Relaxed surfaces of Re4S8Br2As (P-1)

Miller indices refer to the conventional cell with roughly a = 6.4 Å, b = 6.5 Å, c = 18.4 Å, alpha = 87.6°, beta = 89.8°, gamma = 61.1°. A slab's termination, or an adsorbate's site, needn't be the most stable one. Unless it was free, the lattice is the bulk crystal's, which may come from another functional.

A (001) slab (2 As, 4 Br, 8 Re and 16 S atoms), relaxed in r2SCAN+rVV10 with the first 6 atoms held:
30
Lattice="6.368 0 0 3.1408 5.6621 0 0 0 30.209" pbc="T T F"
Br 5.064 1.493 13.494
Br 5.224 5.296 13.59
As 3.533 0.705 15.098
As 2.193 2.799 15.111
Br 3.643 3.871 16.619
Br 7.03 2.011 16.715
S 6.153 4.9 7.25
S 2.869 5.146 7.428
S 1.41 2.109 7.632
S 4.458 2.271 7.802
Re 4.69 5.625 8.937
Re 4.347 0.106 8.981
Re 6.296 3.354 9.004
Re 2.722 3.496 9.035
S 6.189 1.186 10.172
S 2.857 1.353 10.338
S 4.538 3.971 10.543
S 7.637 4.217 10.735
S 7.599 4.95 19.474
S 4.329 5.195 19.666
S 2.87 2.151 19.871
S 5.906 2.318 20.037
Re 3.004 0.009 21.174
Re 5.799 0.15 21.205
Re 7.747 3.399 21.228
Re 4.177 3.542 21.272
S 1.268 1.233 22.407
S 4.316 1.395 22.577
S 5.999 4.021 22.781
S 2.714 4.266 22.959
